Relaxed point defects in Zn4As2Se (I-42d)

Each is one defect in a periodic cell, named by the atoms that it adds and removes. Nearby atoms may have rearranged, and its site needn't be the most stable one. Unless it was free, the lattice is the bulk crystal's, which may come from another functional.

Cu in place of one Zn atom (As32CuSe16Zn63, charge -1), relaxed in r2SCAN+rVV10:
112
Lattice="9.0707 9.0707 -8.4009 9.0707 9.0707 8.4009 9.0707 -9.0707 -8.4009" pbc="T T T"
Zn 17.889 1.915 -14.114
As 15.91 3.187 -13.678
Se 18.141 0.007 -12.577
Zn 20.079 4.298 -12.015
Zn 16.208 4.802 -11.967
As 14.94 -2.291 -11.566
Zn 16.174 -0.303 -11.158
Se 18.143 4.54 -10.499
Zn 13.878 2.612 -9.859
Zn 13.325 6.457 -9.859
Zn 13.359 -2.644 -9.823
Zn 22.4 6.461 -9.849
As 11.385 -1.347 -9.479
As 15.846 1.338 -9.472
As 11.361 7.726 -9.465
As 20.429 7.734 -9.451
Zn 17.837 2.579 -9.074
Zn 18.429 6.502 -9.063
Se 13.571 -4.548 -8.365
Se 13.607 4.534 -8.376
Zn 15.534 -0.269 -7.751
Zn 11.677 0.254 -7.753
Zn 24.611 8.808 -7.756
Zn 11.607 9.362 -7.752
Zn 15.52 8.809 -7.743
Zn 20.74 9.34 -7.739
As 10.453 -6.766 -7.36
As 10.407 2.237 -7.376
As 19.465 2.247 -7.374
As 16.798 6.836 -7.368
Zn 11.634 4.229 -6.952
Cu 11.672 -4.835 -6.946
Zn 20.704 4.231 -6.942
Zn 15.576 4.841 -6.947
Se 13.611 0.011 -6.275
Se 13.579 9.083 -6.294
Se 22.679 9.074 -6.274
Zn 18.406 7.143 -5.65
Zn 9.363 -1.936 -5.617
Zn 8.806 1.936 -5.649
Zn 17.867 1.926 -5.649
Zn 9.34 7.152 -5.65
Zn 17.859 11.005 -5.649
As 11.322 -3.208 -5.339
As 6.826 3.195 -5.263
As 15.896 3.201 -5.263
As 11.314 5.875 -5.272
As 20.377 5.871 -5.259
As 15.886 12.273 -5.293
Zn 13.9 1.973 -4.854
Zn 13.305 7.119 -4.869
Zn 13.851 11.092 -4.905
Zn 22.975 11.061 -4.863
Zn 13.245 -1.961 -4.829
Zn 22.375 7.098 -4.848
Se 9.063 0.017 -4.169
Se 18.14 9.075 -4.176
Zn 11.007 4.269 -3.553
Zn 20.076 13.348 -3.551
Zn 16.182 13.883 -3.579
Zn 20.062 4.267 -3.533
Zn 7.133 4.805 -3.546
Zn 16.215 4.809 -3.547
As 5.866 -2.295 -3.171
As 14.927 -2.283 -3.171
As 12.267 2.293 -3.158
As 14.936 6.78 -3.178
As 12.262 11.388 -3.164
As 21.336 11.37 -3.171
Zn 16.168 8.768 -2.751
Zn 11.052 9.386 -2.763
Zn 7.099 -0.306 -2.744
Zn 16.165 -0.305 -2.749
Zn 11.04 0.292 -2.749
Zn 20.114 9.37 -2.745
Se 9.074 4.538 -2.078
Se 18.13 4.53 -2.068
Se 18.123 13.608 -2.101
Zn 13.873 11.678 -1.457
Zn 4.809 2.643 -1.439
Zn 13.882 2.609 -1.446
Zn 13.342 6.472 -1.448
As 6.766 1.334 -1.068
As 15.854 1.344 -1.073
As 11.363 7.738 -1.076
As 15.848 10.411 -1.068
Zn 8.764 2.556 -0.661
Zn 9.363 6.518 -0.656
Zn 17.845 11.637 -0.668
Zn 18.432 15.575 -0.668
Zn 17.878 2.533 -0.629
Zn 18.491 6.465 -0.597
Se 13.612 4.542 0.026
Se 13.603 13.603 0.031
Zn 15.546 8.797 0.645
Zn 11.669 9.345 0.641
As 10.401 2.246 1.034
As 7.721 6.82 1.029
As 16.804 15.898 1.033
As 16.819 6.84 1.056
Zn 11.637 4.234 1.446
Zn 6.472 4.818 1.395
Zn 15.587 4.848 1.457
Zn 15.569 13.913 1.463
Se 13.604 9.075 2.112
Zn 9.326 7.138 2.742
As 11.307 5.878 3.124
Zn 13.304 7.102 3.539
Zn 13.894 11.044 3.549
Se 9.069 9.067 4.223
As 12.271 11.368 5.241
Zn 11.036 9.38 5.663

Cu in place of one Zn atom (As32CuSe16Zn63, atomic moments summing to 0.7 μB), relaxed in r2SCAN+rVV10:
112
Lattice="9.0707 9.0707 -8.4009 9.0707 9.0707 8.4009 9.0707 -9.0707 -8.4009" pbc="T T T"
Zn 17.82 2.016 -13.952
As 15.799 3.208 -13.594
Se 18.164 0.035 -12.563
Zn 20.089 4.164 -11.99
Zn 16.143 4.821 -11.887
As 14.974 -2.243 -11.626
Zn 16.173 -0.245 -11.155
Se 18.153 4.504 -10.523
Zn 13.366 -2.596 -9.915
Zn 13.832 2.628 -9.847
Zn 22.379 6.456 -9.822
Zn 13.277 6.617 -9.777
As 11.359 -1.388 -9.476
As 15.814 1.369 -9.449
As 20.394 7.708 -9.435
As 11.297 7.867 -9.309
Zn 17.834 2.564 -9.057
Zn 18.419 6.445 -9.057
Se 13.551 4.591 -8.413
Zn 11.661 0.254 -7.788
Zn 15.577 8.768 -7.776
Zn 20.704 9.359 -7.763
Zn 15.524 -0.254 -7.742
Zn 24.621 8.796 -7.701
Zn 11.64 9.529 -7.624
As 10.437 2.25 -7.362
As 19.455 2.228 -7.352
As 16.788 6.761 -7.363
As 10.392 -6.609 -7.212
Cu 11.9 -4.839 -7.155
Zn 15.519 4.79 -6.971
Zn 20.706 4.208 -6.95
Zn 11.639 4.253 -6.925
Se 13.563 -0.065 -6.286
Se 13.651 9.12 -6.296
Se 22.644 9.096 -6.301
Zn 9.4 -2.07 -5.735
Zn 8.828 1.887 -5.656
Zn 18.415 7.09 -5.667
Zn 17.831 1.915 -5.646
Zn 9.336 7.131 -5.596
Zn 17.878 11.018 -5.624
As 11.332 -3.406 -5.392
As 15.827 3.148 -5.286
As 20.409 5.859 -5.273
As 6.865 3.161 -5.209
As 11.328 5.879 -5.22
As 15.931 12.323 -5.237
Zn 13.278 -2.083 -4.921
Zn 22.393 7.111 -4.901
Zn 13.312 7.151 -4.873
Zn 13.938 11.087 -4.857
Zn 13.848 1.898 -4.846
Zn 22.885 11.028 -4.821
Se 9.141 -0.112 -4.268
Se 18.12 9.036 -4.22
Se 18.138 0.004 -4.149
Zn 20.121 4.236 -3.567
Zn 16.179 4.779 -3.593
Zn 11.042 4.256 -3.505
Zn 7.161 4.834 -3.544
Zn 20.069 13.349 -3.534
Zn 16.209 13.941 -3.523
As 14.881 -2.262 -3.165
As 14.944 6.773 -3.184
As 5.845 -2.25 -3.088
As 12.266 2.249 -3.112
As 12.329 11.315 -3.127
As 21.261 11.334 -3.123
Zn 7.205 -0.329 -2.794
Zn 11.029 0.25 -2.75
Zn 20.056 9.315 -2.756
Zn 16.159 -0.291 -2.735
Zn 16.178 8.755 -2.749
Zn 11.078 9.338 -2.746
Se 18.14 4.487 -2.156
Se 9.085 4.555 -2.065
Se 18.15 13.687 -2.05
Zn 4.92 2.551 -1.52
Zn 13.352 6.452 -1.456
Zn 13.911 2.551 -1.423
Zn 13.933 11.645 -1.418
As 6.885 1.292 -1.091
As 15.924 10.399 -1.055
As 15.915 1.327 -1.01
As 11.385 7.718 -1.044
Zn 18.458 6.41 -0.682
Zn 17.893 11.679 -0.664
Zn 8.813 2.593 -0.633
Zn 17.872 2.634 -0.583
Zn 9.379 6.518 -0.641
Zn 18.415 15.618 -0.567
Se 4.708 4.53 -0.1
Se 13.606 4.514 0.005
Se 13.618 13.582 0.036
Zn 15.596 8.767 0.639
Zn 11.683 9.345 0.654
As 16.809 6.754 0.995
As 10.422 2.281 1.074
As 7.763 6.874 1.057
As 16.769 15.871 1.121
Zn 6.578 4.846 1.429
Zn 11.664 4.268 1.466
Zn 15.545 4.799 1.466
Zn 15.564 13.853 1.495
Se 13.646 9.057 2.089
Zn 9.38 7.163 2.764
As 11.349 5.893 3.164
Zn 13.939 10.993 3.545
Zn 13.34 7.128 3.568
As 12.308 11.332 5.236
Zn 11.006 9.4 5.705

Cu in place of one Zn atom (As32CuSe16Zn63, charge +1), relaxed in r2SCAN+rVV10:
112
Lattice="9.0707 9.0707 -8.4009 9.0707 9.0707 8.4009 9.0707 -9.0707 -8.4009" pbc="T T T"
Zn 17.751 2.102 -13.81
As 15.727 3.297 -13.554
Se 18.164 0.098 -12.502
Zn 20.033 4.089 -11.951
Zn 16.059 4.906 -11.84
As 15.017 -2.261 -11.597
Zn 16.145 -0.224 -11.104
Se 18.112 4.533 -10.525
Zn 13.403 -2.603 -9.89
Zn 13.758 2.649 -9.826
Zn 22.384 6.45 -9.739
Zn 13.224 6.757 -9.692
As 11.359 -1.431 -9.511
As 15.755 1.408 -9.411
As 20.395 7.698 -9.365
As 11.249 8.032 -9.177
Zn 17.793 2.591 -9.039
Zn 18.416 6.443 -9.001
Se 13.455 4.655 -8.445
Zn 11.627 0.234 -7.832
Zn 15.624 8.779 -7.791
Zn 15.49 -0.237 -7.716
Zn 20.709 9.349 -7.692
Zn 24.644 8.774 -7.609
Zn 11.709 9.7 -7.508
As 10.458 2.241 -7.328
As 19.432 2.26 -7.348
As 16.75 6.73 -7.334
Cu 11.981 -4.899 -7.222
As 10.315 -6.479 -7.122
Zn 15.423 4.779 -7.016
Zn 20.707 4.222 -6.933
Zn 11.611 4.273 -6.882
Se 13.492 -0.178 -6.289
Se 13.718 9.189 -6.261
Se 22.662 9.116 -6.243
Zn 9.373 -2.15 -5.836
Zn 17.796 1.938 -5.652
Zn 18.402 7.056 -5.658
Zn 8.867 1.809 -5.622
Zn 17.913 11.043 -5.572
Zn 9.368 7.163 -5.498
As 11.27 -3.558 -5.442
As 15.74 3.105 -5.354
As 20.431 5.885 -5.267
As 11.359 5.901 -5.173
As 6.926 3.111 -5.136
As 16.004 12.375 -5.112
Zn 13.292 -2.22 -4.97
Zn 13.796 1.807 -4.871
Zn 22.418 7.123 -4.853
Zn 13.34 7.182 -4.874
Zn 14.017 11.122 -4.771
Zn 22.842 11.063 -4.784
Se 9.208 -0.235 -4.285
Se 18.119 9.014 -4.238
Se 18.149 0.047 -4.123
Zn 16.089 4.753 -3.672
Zn 20.159 4.264 -3.564
Zn 11.105 4.258 -3.47
Zn 7.219 4.819 -3.507
Zn 20.042 13.387 -3.5
Zn 16.253 13.998 -3.395
As 14.957 6.786 -3.184
As 14.832 -2.254 -3.134
As 12.288 2.213 -3.084
As 12.371 11.325 -3.073
As 21.197 11.344 -3.104
As 5.78 -2.157 -3.027
Zn 7.24 -0.305 -2.826
Zn 20.049 9.289 -2.777
Zn 16.165 -0.288 -2.729
Zn 11.049 0.218 -2.707
Zn 16.212 8.745 -2.734
Zn 11.098 9.361 -2.7
Se 18.093 4.466 -2.249
Se 9.147 4.575 -2.026
Se 18.195 13.787 -1.937
Zn 4.997 2.547 -1.508
Zn 13.366 6.462 -1.459
Zn 13.96 2.509 -1.402
Zn 13.981 11.68 -1.37
As 6.972 1.308 -1.094
As 15.973 10.424 -1.071
As 11.415 7.738 -1.01
As 15.96 1.28 -0.941
Zn 18.423 6.396 -0.787
Zn 8.891 2.61 -0.601
Zn 17.848 2.721 -0.594
Zn 9.406 6.549 -0.615
Zn 17.917 11.723 -0.62
Zn 18.423 15.706 -0.431
Se 4.816 4.54 -0.038
Se 13.611 4.503 -0.029
Se 13.667 13.582 0.113
Zn 15.596 8.819 0.637
Zn 11.68 9.387 0.669
As 16.783 6.766 0.898
As 10.461 2.289 1.134
As 7.787 6.931 1.078
As 16.775 15.862 1.257
Zn 15.522 4.832 1.445
Zn 11.707 4.277 1.479
Zn 6.669 4.884 1.546
Zn 15.606 13.819 1.589
Se 13.652 9.097 2.096
Zn 9.413 7.21 2.782
As 11.356 5.903 3.173
Zn 13.315 7.177 3.582
Zn 13.962 11.005 3.587
As 12.345 11.375 5.287
Zn 10.993 9.478 5.756
